Relaxed structures: NbSi2 on InAs(001)

The contact is strained to fit the semiconductor's face, in one or more orientations, and the learned potential PET-MAD chose the terminations. DFT then relaxed each cell, with the semiconductor's middle held.

A periodic cell with two interfaces (As55In48Nb36Si59), relaxed in r2SCAN:
198
Lattice="-8.6379 0 0 -4.319 -12.9569 0 0.5903 0.0247 38.3256" pbc="T T T"
In -10.797 -10.797 0.763
In -6.478 -10.797 0.763
In -6.478 -6.478 0.763
In -2.159 -6.478 0.763
In -6.478 -2.159 0.763
In -2.159 -2.159 0.763
As -10.797 -8.638 2.291
As -6.478 -8.638 2.291
As -6.478 -4.319 2.291
As -2.159 -4.319 2.291
As -6.478 0 2.291
As -2.159 0 2.291
In -8.638 -8.638 3.817
In -4.319 -8.638 3.817
In -8.638 -4.319 3.817
In -4.319 -4.319 3.817
In -4.319 0 3.817
In 0 0 3.817
As -8.638 -10.797 5.344
As -4.319 -10.797 5.344
As -8.638 -6.478 5.344
As -4.319 -6.478 5.344
As -8.638 -2.159 5.344
As -4.319 -2.159 5.344
In -10.78 -10.711 6.839
In -6.495 -2.162 6.839
In -6.482 -10.792 6.913
In -6.494 -6.459 6.903
In -2.14 -6.513 6.895
In -2.153 -2.236 6.867
As -10.626 -12.918 8.271
As -6.694 -4.276 8.414
As -2.34 -0.098 8.41
As -10.5 -8.665 8.452
As -6.248 -8.613 8.454
As -2.207 -4.368 8.478
In -4.294 -12.941 9.483
In -4.467 -3.932 9.874
In -3.996 -8.239 9.994
In -8.283 -8.92 10.141
In -4.445 -0.732 10.107
In -8.773 -4.448 10.262
As -4.329 -10.761 11.05
As -5.904 -6.073 11.191
As -7.365 -1.699 11.252
As -8.457 -11.641 11.897
As -9.884 -7.318 11.91
As -2.524 -3.078 11.971
Nb -5.142 -2.553 12.532
Nb -10.941 -11.3 12.65
Nb -3.745 -6.899 12.614
Si -6.353 -7.8 12.716
Si -4.957 -12.12 12.827
Si -7.757 -3.428 12.772
Nb -8.357 -9.351 13.143
Nb -9.764 -5.024 13.174
Nb -2.629 -0.73 13.181
Si -10.916 -8.873 13.693
Si -3.7 -4.532 13.712
Nb -4.801 -9.62 13.751
Nb -6.236 -5.283 13.774
Nb -7.7 -0.962 13.826
Si -5.151 -0.232 13.762
Si -8.226 -6.941 14.187
Si -1.07 -2.612 14.216
Si -6.798 -11.235 14.255
Si -9.457 -10.904 14.881
Si -2.249 -6.591 14.871
Si -3.703 -2.282 14.864
Si -11.993 -11.581 15.006
Si -4.792 -7.262 14.964
Si -6.235 -2.937 14.973
Si -6.717 -8.9 15.488
Si -8.164 -4.598 15.509
Si -0.977 -0.284 15.53
Nb -7.906 -12.801 16.028
Si -3.376 -9.138 16.029
Nb -9.349 -8.47 16.02
Si -4.812 -4.823 16.029
Nb -2.156 -4.152 16.028
Si -6.253 -0.505 16.071
Nb -5.297 -10.848 16.645
Nb -6.722 -6.532 16.643
Nb -8.171 -2.215 16.666
Nb -10.483 -11.097 17.27
Si -7.87 -10.376 17.255
Nb -3.288 -6.783 17.261
Si -9.31 -6.068 17.256
Nb -4.731 -2.459 17.264
Si -2.121 -1.751 17.268
Si -6.689 -4.155 17.75
Si -12.458 -12.796 17.766
Si -5.256 -8.477 17.752
Si -6.44 -12.426 18.376
Si -10.421 -8.751 18.449
Si -7.874 -8.099 18.366
Si -9.323 -3.789 18.378
Si -3.231 -4.435 18.457
Si -4.668 -0.119 18.462
Si -3.751 -10.431 19.01
Si -5.194 -6.1 19.003
Si -6.639 -1.795 19.012
Si -9.018 -10.65 19.543
Si -1.816 -6.324 19.548
Nb -6.386 -10.001 19.563
Nb -7.824 -5.681 19.553
Si -3.267 -2.013 19.555
Nb -0.629 -1.365 19.566
Nb -10.928 -12.374 20.127
Nb -3.731 -8.042 20.113
Nb -5.167 -3.723 20.141
Nb -7.521 -12.635 20.782
Si -4.867 -11.911 20.764
Nb -8.938 -8.315 20.781
Si -6.306 -7.596 20.752
Nb -1.776 -3.983 20.793
Si -7.768 -3.281 20.772
Si -10.915 -9.985 21.236
Si -3.715 -5.675 21.254
Si -5.175 -1.35 21.294
Si -4.841 -9.628 21.838
Si -6.3 -5.327 21.813
Si -7.756 -1.01 21.857
Si -7.409 -10.273 21.994
Si -8.856 -5.952 21.978
Si -1.678 -1.62 22.007
Si -9.421 -11.894 22.47
Si -2.184 -7.579 22.498
Si -3.695 -3.296 22.516
Nb -12.063 -11.503 23.013
Nb -4.804 -7.209 23.015
Nb -6.302 -2.93 23.045
Si -6.057 -12.189 23.059
Si -7.384 -7.852 23.064
Si -8.936 -3.547 23.088
Nb -9.312 -9.559 23.647
Nb -2.161 -5.25 23.669
Nb -3.678 -0.928 23.707
Si -6.2 -0.499 23.981
Si -3.17 -9.155 24.059
Nb -5.844 -9.837 24.182
Nb -7.346 -5.428 24.179
Nb -0.143 -1.135 24.214
As -4.705 -4.917 24.346
As -9.201 -7.161 24.849
As -2.243 -2.806 24.829
As -7.929 -11.434 24.99
As -7.521 -3.104 25.548
As -4.14 -11.778 25.581
As -4.397 -7.99 25.596
In -10.382 -10.753 26.53
In -5.189 -2.08 26.492
In -6.418 -6.326 26.832
In -2.203 -6.514 26.874
In -6.156 -10.778 27.069
In -1.074 -2.152 27.121
As -5.812 0.019 28.182
As -10.401 -8.705 28.342
As -5.636 -4.228 28.332
As -1.464 -4.413 28.434
As -6.17 -8.531 28.461
As -1.59 -0.002 28.548
In -3.899 -8.664 29.899
In -7.825 -4.315 29.874
In -7.906 0.011 29.868
In -3.84 -0.018 29.942
In -8.29 -8.634 29.985
In -3.628 -4.334 29.995
As -3.733 -10.806 31.443
As -8.03 -2.15 31.417
As -8.074 -10.807 31.466
As -3.726 -6.517 31.463
As -8.052 -6.445 31.455
As -3.729 -2.156 31.48
In -10.207 -10.773 32.981
In -5.888 -10.773 32.981
In -10.207 -6.454 32.981
In -5.888 -6.454 32.981
In -5.888 -2.135 32.981
In -1.569 -2.135 32.981
As -10.207 -12.932 34.508
As -5.888 -12.932 34.508
As -10.207 -8.613 34.508
As -5.888 -8.613 34.508
As -5.888 -4.294 34.508
As -1.569 -4.294 34.508
In -12.367 -12.932 36.035
In -8.048 -12.932 36.035
In -8.048 -8.613 36.035
In -3.729 -8.613 36.035
In -8.048 -4.294 36.035
In -3.729 -4.294 36.035
As -8.048 -10.773 37.562
As -3.729 -10.773 37.562
As -8.048 -6.454 37.562
As -3.729 -6.454 37.562
As -8.048 -2.135 37.562
As -3.729 -2.135 37.562

A periodic cell with two interfaces (As57In48Nb36Si60), relaxed in r2SCAN:
201
Lattice="-8.6379 0 0 -4.319 -12.9569 0 0.7597 4.843 38.682" pbc="T T T"
In -10.797 -10.797 0.763
In -6.478 -10.797 0.763
In -10.797 -6.478 0.763
In -6.478 -6.478 0.763
In -6.478 -2.159 0.763
In -2.159 -2.159 0.763
As -10.797 -8.638 2.291
As -6.478 -8.638 2.291
As -6.478 -4.319 2.291
As -2.159 -4.319 2.291
As -6.478 0 2.291
As -2.16 0 2.291
In -8.638 -8.638 3.818
In -4.319 -8.638 3.818
In -8.638 -4.319 3.818
In -4.319 -4.319 3.818
In -8.638 0 3.818
In -4.319 0 3.818
As -8.638 -10.797 5.344
As -4.319 -10.797 5.344
As -8.638 -6.478 5.344
As -4.319 -6.478 5.344
As -8.638 -2.159 5.344
As -4.319 -2.159 5.344
In -6.475 -2.175 6.844
In -10.8 -10.786 6.87
In -6.491 -10.764 6.866
In -10.807 -6.497 6.891
In -6.458 -6.534 6.894
In -2.157 -2.069 6.879
As -6.562 -0.032 8.34
As -6.293 -4.334 8.391
As -2.115 -4.257 8.359
As -6.306 -8.68 8.479
As -10.952 -8.644 8.452
As -2.194 0.075 8.468
In -8.623 -8.827 9.684
In -8.527 -4.236 9.801
In -4.426 0.105 9.912
In -8.622 0.664 9.965
In -4.169 -4.159 10.087
In -4.277 -9.335 10.332
As -10.037 -10.774 11.273
As -8.511 -6.586 11.338
As -2.41 -6.281 11.389
As -6.986 -2.254 11.448
As -0.892 -1.784 11.398
As -6.58 -10.66 12.042
As -5.319 -6.461 12.01
As -3.706 -1.984 11.982
Nb -7.13 -4.672 12.653
Si -9.672 -3.933 12.692
Nb -5.645 -0.313 12.683
Si -8.202 0.392 12.735
Nb -8.542 -8.987 12.751
Si -11.193 -8.302 12.782
Nb -3.607 -4.513 13.074
Nb -5.065 -8.765 13.266
Nb -2.118 -0.125 13.253
Nb -10.961 -10.688 13.829
Nb -9.578 -6.397 13.818
Si -5.518 -2.733 13.814
Nb -8.2 -2.039 13.829
Si -4.023 1.6 13.832
Si -6.952 -7.055 13.905
Si -4.987 -11.103 14.364
Si -3.559 -6.79 14.436
Si -2.149 -2.51 14.421
Si -6.991 -9.469 14.917
Si -5.539 -5.139 14.873
Si -4.101 -0.826 14.877
Si -8.12 -4.503 15.02
Si -6.677 -0.167 15.03
Si -9.541 -8.813 15.065
Si -3.491 -9.18 15.627
Si -2.052 -4.86 15.626
Si -0.62 -0.528 15.639
Nb -5.454 -7.492 16.12
Nb -4.045 -3.188 16.103
Si -6.67 -2.457 16.14
Nb -2.569 1.13 16.109
Si -5.215 1.854 16.125
Si -8.104 -6.767 16.164
Nb -10.682 -7.231 16.758
Nb -9.242 -2.919 16.753
Nb -7.801 1.403 16.751
Si -5.393 -9.837 17.333
Nb -8.027 -9.182 17.323
Si -3.957 -5.517 17.346
Nb -6.602 -4.855 17.316
Si -2.521 -1.21 17.349
Nb -5.147 -0.558 17.303
Si -10.656 -9.62 17.87
Si -9.234 -5.287 17.887
Si -7.777 -0.977 17.891
Si -3.982 -7.938 18.437
Si -2.558 -3.615 18.435
Si -1.103 0.692 18.421
Si -6.544 -7.275 18.514
Si -5.11 -2.975 18.521
Si -3.665 1.337 18.505
Si -9.149 -7.642 19.115
Si -7.713 -3.348 19.136
Si -6.277 0.97 19.124
Nb -3.932 -10.294 19.624
Si -6.54 -9.572 19.614
Nb -2.497 -5.953 19.641
Si -5.113 -5.257 19.631
Nb -1.051 -1.66 19.629
Si -3.673 -0.948 19.625
Nb -9.119 -10.041 20.196
Nb -6.254 -1.398 20.232
Nb -7.687 -5.715 20.275
Si -11.019 -8.338 20.751
Nb -2.171 0.946 20.844
Nb -5.067 -7.674 20.868
Si -9.622 -3.999 20.875
Nb -3.653 -3.357 20.898
Si -8.153 0.307 20.857
Si -7.674 -8.099 21.348
Si -6.28 -3.762 21.377
Si -4.821 0.55 21.379
Si -9.655 -6.431 21.908
Si -8.175 -2.098 21.941
Si -6.746 2.197 21.909
Si -4.983 -10.113 22.017
Si -2.105 -1.479 22.038
Si -3.539 -5.799 22.086
Si -3.305 2.499 22.527
Si -6.168 -6.107 22.685
Si -4.8 -1.789 22.67
Nb -9.528 -8.808 23.047
Si -3.435 -8.118 23.013
Nb -8.164 -4.427 23.133
Nb -6.716 -0.11 23.117
Si -2.069 -3.779 23.173
Si -0.637 0.568 23.157
Nb -3.256 0.139 23.632
Nb -6.163 -8.588 23.696
Nb -4.62 -4.192 23.723
Si -8.054 -6.898 24.093
Si -6.665 -2.565 24.171
Nb -10.699 -6.246 24.266
Nb -9.345 -1.805 24.312
Si -5.182 1.868 24.371
Nb -7.818 2.513 24.36
As -1.883 1.98 24.919
As -3.365 -2.044 25.106
As -4.171 -7.827 25.251
As -8.346 -9.079 25.442
As -7.255 -0.816 25.688
As -8.26 -5.269 25.783
As -3.863 -5.252 25.997
In -6.16 2.572 26.996
In -1.237 -1.71 27.161
In -5.186 -1.638 27.206
In -0.581 2.515 27.244
In -6.07 -5.991 27.311
In -10.285 -5.871 27.467
As -5.813 -8.269 28.641
As -10.206 -8.206 28.666
As -1.292 0.434 28.74
As -5.546 0.567 28.703
As -5.777 -3.752 28.76
As -10.082 -3.705 28.905
In -7.991 -8.17 30.182
In -7.74 0.468 30.243
In -3.677 -8.098 30.263
In -3.657 -3.766 30.344
In -3.458 0.594 30.289
In -7.883 -3.76 30.359
As -7.88 -6.003 31.764
As -3.574 -5.958 31.813
As -3.563 -1.583 31.816
As -7.88 2.664 31.772
As -3.556 2.719 31.822
As -7.866 -1.614 31.853
In -10.038 -5.954 33.338
In -5.719 -5.954 33.338
In -5.719 -1.635 33.338
In -1.4 -1.635 33.338
In -5.719 2.683 33.338
In -1.4 2.683 33.338
As -10.038 -8.114 34.864
As -5.719 -8.114 34.864
As -10.038 -3.795 34.864
As -5.719 -3.795 34.864
As -5.719 0.524 34.864
As -1.4 0.524 34.864
In -7.878 -8.114 36.391
In -3.559 -8.114 36.391
In -7.878 -3.795 36.391
In -3.559 -3.795 36.391
In -7.878 0.524 36.391
In -3.559 0.524 36.391
As -7.878 -5.954 37.918
As -3.559 -5.954 37.918
As -7.878 -1.635 37.918
As -3.559 -1.635 37.918
As -7.878 2.683 37.918
As -3.559 2.683 37.918
